Relaxed structures from a DFT study of a Si dangling bond (backed by three Si) near the interface of Al2O3 on Si(001)

They can include metastable forms and reference structures, such as a clean host or a free molecule. Learned potentials proposed many of the starting structures, and made any amorphous part.

A reaction's end (Al54H5O93Si104, charge +1), relaxed in HSE06:
256
Lattice="10.8885 0 0 0 10.8885 0 0.0498 0.3116 31.9149" pbc="T T T"
O 1.427 4.24 0.06
O 4.011 7.065 0.129
Si 8.353 2.585 0.547
Si 0.259 5.327 0.54
Si 5.1 5.907 0.54
Si 5.987 10.437 0.504
Si 10.667 0.457 0.708
Si 2.546 3.188 0.711
Si 3.022 8.212 0.748
Si 7.713 8.775 0.666
Si 6.856 1.342 1.847
Si 9.539 4.2 1.84
Si 1.381 6.951 1.878
Si 6.78 6.981 1.852
Si 9.473 9.705 1.906
Si 1.413 1.559 1.973
Si 4.098 4.334 1.991
Si 4.282 9.688 1.989
Si 2.825 0.162 3.243
Si 5.508 2.84 3.163
Si 8.189 5.606 3.165
Si 0.018 8.328 3.2
Si 10.874 2.887 3.306
Si 2.716 5.645 3.346
Si 8.19 0.15 3.363
Si 5.516 8.281 3.372
Si 6.849 4.224 4.548
Si 4.146 1.542 4.606
Si 9.542 6.964 4.574
Si 1.408 9.685 4.566
Si 9.554 1.527 4.679
Si 1.367 4.248 4.656
Si 4.1 6.971 4.69
Si 6.861 9.65 4.71
Si 0.061 0.148 5.963
Si 5.479 0.166 5.997
Si 2.76 2.877 5.973
Si 8.184 2.904 5.987
Si 0.011 5.623 5.981
Si 5.49 5.571 5.955
Si 2.739 8.347 5.993
Si 8.23 8.294 6.017
Si 1.406 1.506 7.34
Si 4.126 4.235 7.324
Si 9.552 4.254 7.347
Si 6.841 6.93 7.344
Si 1.389 6.975 7.347
Si 9.598 9.683 7.336
Si 6.842 1.529 7.357
Si 4.106 9.693 7.352
Si 2.75 0.149 8.715
Si 8.231 0.156 8.689
Si 0.029 2.871 8.689
Si 5.471 2.893 8.698
Si 2.774 5.601 8.681
Si 8.204 5.599 8.719
Si 0.048 8.339 8.709
Si 5.479 8.314 8.69
Si 4.118 1.52 10.038
Si 1.402 4.238 10.03
Si 6.866 9.675 10.037
Si 9.569 1.513 10.088
Si 6.844 4.236 10.068
Si 4.132 6.947 10.068
Si 9.565 6.992 10.052
Si 1.391 9.683 10.095
Si 5.523 0.186 11.361
Si 2.743 2.856 11.386
Si 8.175 2.865 11.437
Si 0.046 5.623 11.365
Si 5.534 5.619 11.44
Si 2.759 8.3 11.42
Si 8.21 8.329 11.437
Si 0.029 0.148 11.475
Si 4.161 4.185 12.691
Si 9.541 4.299 12.701
Si 4.185 9.693 12.667
Si 1.404 1.526 12.81
Si 6.831 1.491 12.833
Si 1.381 6.939 12.781
Si 9.522 9.688 12.849
Si 6.904 6.972 12.851
Si 2.822 5.526 14.006
Si 10.841 2.949 14.053
Si 5.528 8.426 14.097
Si 2.86 10.998 14.056
Si 5.452 2.872 14.161
Si 8.278 5.579 14.222
Si 10.878 8.28 14.164
Si 8.153 0.154 14.268
Si 4.155 6.973 15.26
Si 1.439 4.198 15.358
Si 1.445 9.674 15.358
Si 9.501 1.663 15.514
Si 6.835 4.203 15.528
Si 4.105 1.481 15.55
Si 9.6 6.946 15.684
Si 6.772 9.687 15.705
Si 0.472 0.612 16.392
Si 2.16 2.29 16.553
Si 5.699 5.909 16.643
Si 2.675 8.136 16.612
Si 0.52 5.808 16.76
Si 7.958 2.733 17.035
Si 7.975 8.108 17.022
Si 5.605 0.437 17.077
O 1.571 7.021 17.152
O 6.851 6.92 17.287
O 6.975 1.385 17.498
H 0.168 0.329 17.825
H 4.92 5.358 17.769
O 3.589 8.711 17.799
O 2.179 2.358 18.218
O 0.445 5.045 18.212
O 8.512 8.762 18.393
O 8.278 3.343 18.472
O 5.213 0.378 18.717
Al 1.079 3.623 19.241
Al 1.613 0.854 19.273
O 1.485 10.033 19.292
Al 7.032 0.895 19.392
Al 3.725 8.267 19.455
O 8.789 0.61 19.602
O 2.516 4.666 19.598
O 5.422 7.603 19.633
O 0.354 2.053 19.691
Al 1.167 6.042 19.749
O 5.434 4.687 19.839
O 7.924 5.609 19.865
Al 8.647 9.641 19.926
O 2.244 7.474 20.006
Al 7.626 3.774 20.135
Al 6.264 6.151 20.051
O 10.693 7.196 20.098
O 6.586 2.289 20.32
Al 0.852 8.775 20.349
O 6.913 10.179 20.325
Al 4.454 0.217 20.393
O 2.909 1.056 20.486
Al 9.836 1.603 20.624
Al 3.917 4.418 20.578
O 0.305 4.665 20.586
Al 9.119 6.636 20.697
O 4.288 9.413 20.684
O 10.162 9.615 20.814
Al 6.021 8.732 20.957
O 8.07 8.106 21.08
O 9.071 3.135 21.16
O 4.143 3.031 21.641
O 6.127 6.584 21.807
O 5.22 0.731 21.923
O 10.609 0.921 22.044
O 3.416 5.485 22.013
Al 2.84 1.875 22.055
Al 5.86 2.492 22.06
O 6.937 4.043 22.068
Al 10.423 4.435 22.132
O 1.376 9.195 22.112
O 9.089 5.701 22.233
O 1.549 3.073 22.403
Al 10.652 10.027 22.514
O 6.211 9.126 22.731
Al 4.664 6.454 22.756
O 7.367 1.657 22.916
Al 8.205 8.435 22.876
Al 6.658 10.922 22.903
Al 8.328 3.109 22.967
Al 2.177 4.622 22.966
O 0.721 5.579 23.06
Al 7.229 5.569 23.094
O 9.993 8.303 23.186
O 2.197 0.845 23.322
O 3.992 7.959 23.262
O 8.325 10.197 23.288
O 10.075 3.164 23.433
Al 2.429 8.747 23.396
Al 0.44 1.811 23.484
Al 10.906 6.979 23.924
O 5.303 2.723 23.981
O 5.49 5.57 24.007
O 7.666 7.147 23.965
O 10.748 10.809 24.247
O 7.971 4.352 24.312
Al 4.994 9.154 24.275
O 2.994 4.135 24.436
O 5.709 10.811 24.491
O 1.47 7.815 24.559
Al 4.757 4.196 24.702
O 3.178 9.693 24.78
Al 9.142 10.453 24.843
Al 2.144 0.439 25.071
Al 5.086 1.414 25.092
O 1.054 2.044 25.283
O 10.275 6.166 25.362
Al 8.884 5.078 25.586
Al 7.42 7.678 25.643
O 3.454 1.556 25.688
O 5.737 8.296 25.66
O 8.6 9.02 25.746
Al 2.343 3.134 25.833
Al 2.066 8.473 26.136
O 8.556 0.559 26.228
O 1.427 10.247 26.432
O 4.501 4.318 26.486
O 7.747 6.112 26.46
O 5.88 1.991 26.582
O 1.872 4.883 26.589
O 9.888 4.245 26.813
O 3.493 7.427 26.753
Al 0.312 5.736 26.888
Al 3.425 5.693 27.053
Al 7.368 1.377 27.204
O 0.848 7.549 27.169
Al 5.202 8.111 27.424
Al 8.217 9.777 27.369
Al 4.729 2.848 27.685
O 2.737 2.854 27.718
O 7.259 8.305 27.716
Al 0.389 10.935 27.683
Al 9.68 3.03 28.016
O 9.963 9.764 27.996
O 7.979 2.673 28.182
Al 7.61 6.599 28.18
O 10.616 1.564 28.339
O 5.667 6.536 28.267
Al 10.604 8.152 28.34
O 7.06 10.903 28.252
O 4.688 9.422 28.386
O 9.444 6.915 28.543
O 0.528 5.249 28.666
O 4.41 1.336 28.787
Al 1.914 4.183 28.796
O 3.328 5.264 28.832
Al 2.684 1.515 28.939
O 1.742 10.896 28.939
O 5.612 3.774 28.954
Al 5.455 10.747 29.135
O 7.992 5.247 29.315
Al 5.002 5.394 29.42
Al 7.29 3.66 29.536
Al 9.847 5.44 29.621
O 9.926 3.56 29.709
O 1.643 2.688 29.866
O 0.435 8.518 29.939
Al 10.849 2.106 30.202
Al 1.349 9.973 30.401
H 0.276 7.753 30.55
O 5.683 10.911 30.852
O 0.359 0.423 31.043
O 5.522 5.559 31.034
O 7.538 3.159 31.145
O 10.483 6.203 31.097
H 8.195 8.712 31.198
H 3.389 2.877 31.532
O 2.517 9.468 31.474
O 9.787 2.003 31.881

A reaction's end (Al54H5O93Si104, charge +1), relaxed in HSE06:
256
Lattice="10.8885 0 0 0 10.8885 0 0.0498 0.3116 31.9149" pbc="T T T"
O 1.391 4.231 0.091
O 3.995 7.108 0.129
Si 8.351 2.603 0.543
Si 0.19 5.296 0.54
Si 5.039 5.916 0.517
Si 5.915 10.499 0.529
Si 10.687 0.503 0.665
Si 2.517 3.188 0.711
Si 2.986 8.258 0.721
Si 7.593 8.873 1.092
Si 6.846 1.376 1.849
Si 1.349 6.957 1.821
Si 9.53 4.173 1.896
Si 6.752 6.893 1.895
Si 9.558 9.741 1.939
Si 1.403 1.565 1.996
Si 4.073 4.339 1.986
Si 4.247 9.689 2.011
Si 5.489 2.856 3.169
Si 8.197 5.575 3.219
Si 0.04 8.306 3.219
Si 2.808 0.171 3.266
Si 10.867 2.874 3.344
Si 2.685 5.665 3.317
Si 8.17 0.159 3.365
Si 5.514 8.307 3.388
Si 4.136 1.551 4.617
Si 6.832 4.211 4.579
Si 9.54 6.968 4.595
Si 1.409 9.679 4.587
Si 9.555 1.513 4.706
Si 1.365 4.258 4.66
Si 4.087 6.956 4.683
Si 6.864 9.658 4.733
Si 0.055 0.131 5.984
Si 5.471 0.175 6.009
Si 2.753 2.887 5.982
Si 8.175 2.89 6.005
Si 0.01 5.622 5.994
Si 5.477 5.57 5.967
Si 2.746 8.343 6.001
Si 8.229 8.295 6.035
Si 1.4 1.509 7.345
Si 4.117 4.236 7.339
Si 6.836 1.525 7.377
Si 9.549 4.25 7.355
Si 6.832 6.93 7.352
Si 1.391 6.972 7.356
Si 4.105 9.692 7.361
Si 9.594 9.677 7.36
Si 2.744 0.149 8.719
Si 8.226 0.152 8.706
Si 0.024 2.869 8.698
Si 5.465 2.894 8.71
Si 2.768 5.599 8.695
Si 8.198 5.596 8.723
Si 0.049 8.333 8.722
Si 5.475 8.315 8.7
Si 4.112 1.517 10.044
Si 1.396 4.235 10.039
Si 6.862 9.671 10.05
Si 9.565 1.512 10.097
Si 6.84 4.235 10.076
Si 4.128 6.947 10.076
Si 9.561 6.987 10.058
Si 1.389 9.683 10.103
Si 5.517 0.184 11.367
Si 2.737 2.853 11.392
Si 8.171 2.863 11.444
Si 0.04 5.619 11.372
Si 5.53 5.619 11.447
Si 2.756 8.3 11.426
Si 8.208 8.324 11.444
Si 0.025 0.146 11.481
Si 4.157 4.181 12.693
Si 9.536 4.296 12.707
Si 4.181 9.691 12.673
Si 1.4 1.523 12.815
Si 6.826 1.488 12.838
Si 1.377 6.936 12.784
Si 6.901 6.969 12.857
Si 9.518 9.685 12.854
Si 2.818 5.523 14.007
Si 10.837 2.946 14.055
Si 5.526 8.425 14.1
Si 2.856 10.996 14.06
Si 5.446 2.869 14.164
Si 8.274 5.575 14.226
Si 10.875 8.278 14.166
Si 8.148 0.151 14.27
Si 4.151 6.971 15.257
Si 1.437 4.194 15.358
Si 1.44 9.673 15.359
Si 9.496 1.659 15.513
Si 6.83 4.199 15.529
Si 4.101 1.478 15.553
Si 9.598 6.943 15.683
Si 6.768 9.686 15.708
Si 0.464 0.608 16.394
Si 2.155 2.286 16.555
Si 5.695 5.907 16.64
Si 2.672 8.136 16.61
Si 0.518 5.806 16.758
Si 7.954 2.729 17.034
Si 7.974 8.106 17.019
Si 5.602 0.436 17.081
O 1.567 7.02 17.14
O 6.852 6.916 17.272
O 6.973 1.383 17.493
H 0.154 0.319 17.823
H 4.916 5.357 17.765
O 3.593 8.71 17.79
O 2.181 2.355 18.216
O 0.444 5.041 18.204
O 8.518 8.761 18.383
O 8.284 3.346 18.462
O 5.207 0.376 18.714
Al 1.075 3.623 19.243
Al 1.617 0.851 19.277
O 1.492 10.031 19.278
Al 7.034 0.889 19.395
Al 3.734 8.264 19.448
O 8.79 0.607 19.594
O 2.511 4.665 19.594
O 5.432 7.607 19.609
O 0.354 2.049 19.684
Al 1.169 6.041 19.749
O 5.423 4.694 19.824
O 7.924 5.609 19.852
Al 8.652 9.636 19.922
Al 6.263 6.15 20.038
O 2.25 7.472 19.992
Al 7.634 3.774 20.133
O 10.697 7.197 20.087
O 6.586 2.292 20.306
Al 0.859 8.775 20.344
O 6.914 10.17 20.309
Al 4.455 0.211 20.396
O 2.911 1.053 20.485
Al 9.837 1.598 20.62
Al 3.913 4.42 20.575
O 0.297 4.666 20.575
Al 9.123 6.631 20.688
O 4.293 9.406 20.68
O 10.172 9.618 20.801
Al 6.029 8.72 20.955
O 9.073 3.129 21.149
O 8.081 8.105 21.07
O 4.146 3.029 21.628
O 6.125 6.599 21.787
O 5.231 0.73 21.914
O 10.613 0.922 22.038
Al 2.836 1.887 22.048
O 6.94 4.048 22.048
O 3.42 5.485 22.01
Al 5.863 2.494 22.052
Al 10.437 4.44 22.133
O 1.381 9.192 22.104
O 9.092 5.693 22.219
O 1.555 3.095 22.394
Al 10.655 10.027 22.507
Al 4.669 6.458 22.746
O 6.223 9.131 22.723
O 7.37 1.665 22.903
Al 8.215 8.439 22.869
Al 6.673 10.925 22.894
Al 8.335 3.113 22.954
Al 2.183 4.634 22.976
O 0.728 5.593 23.05
Al 7.234 5.569 23.081
O 3.995 7.958 23.248
O 10.002 8.299 23.175
O 8.352 10.208 23.247
O 2.181 0.861 23.306
O 10.082 3.166 23.422
Al 2.435 8.749 23.394
Al 0.446 1.81 23.481
Al 10.915 6.986 23.93
O 7.667 7.144 23.941
O 5.299 2.731 23.967
O 5.5 5.569 23.986
O 10.763 10.802 24.239
O 7.975 4.35 24.294
Al 4.991 9.167 24.261
O 2.993 4.159 24.456
O 5.732 10.817 24.482
O 1.479 7.821 24.563
Al 4.767 4.204 24.7
O 3.198 9.726 24.725
Al 9.147 10.462 24.822
Al 2.141 0.422 25.055
Al 5.085 1.413 25.071
O 1.053 2.044 25.274
O 10.286 6.154 25.354
Al 8.892 5.071 25.57
Al 7.411 7.676 25.619
O 5.728 8.294 25.64
O 3.451 1.548 25.652
O 8.573 9.028 25.693
Al 2.352 3.112 25.827
O 8.549 0.572 26.185
Al 2.03 8.444 26.17
O 7.748 6.109 26.429
O 1.455 10.222 26.432
O 4.536 4.342 26.48
O 5.871 1.984 26.567
O 1.868 4.859 26.655
O 3.492 7.431 26.742
O 9.881 4.237 26.804
Al 0.29 5.759 26.916
Al 3.444 5.702 27.048
Al 7.361 1.356 27.173
O 0.83 7.529 27.182
Al 8.243 9.757 27.336
Al 5.212 8.115 27.408
O 2.807 2.849 27.692
Al 4.758 2.864 27.681
O 7.261 8.299 27.682
Al 0.421 10.874 27.715
O 9.954 9.736 27.936
Al 9.674 2.99 27.972
Al 7.633 6.596 28.147
O 7.969 2.648 28.155
O 5.677 6.541 28.248
O 7.074 10.885 28.231
O 10.63 1.538 28.304
O 4.705 9.414 28.392
O 9.446 6.91 28.536
Al 10.658 8.149 28.463
Al 1.92 4.213 28.709
O 0.509 5.248 28.688
O 4.461 1.348 28.821
O 3.349 5.271 28.821
Al 2.729 1.547 28.936
O 1.795 10.96 28.934
O 5.63 3.776 28.96
Al 5.477 10.743 29.119
O 7.974 5.236 29.28
Al 5.023 5.398 29.397
Al 7.318 3.641 29.515
Al 9.822 5.423 29.608
O 9.893 3.515 29.669
O 1.662 2.738 29.816
O 0.504 8.626 29.905
Al 10.889 2.105 30.119
Al 1.381 9.969 30.369
H 7.959 8.884 30.813
O 5.776 10.841 30.852
O 0.395 0.485 31.03
O 5.506 5.591 31.028
H 8.602 8.523 31.007
O 7.524 3.185 31.154
O 10.254 6.019 31.182
H 3.354 2.858 31.542
O 2.574 9.627 31.519
O 9.763 2.016 31.901
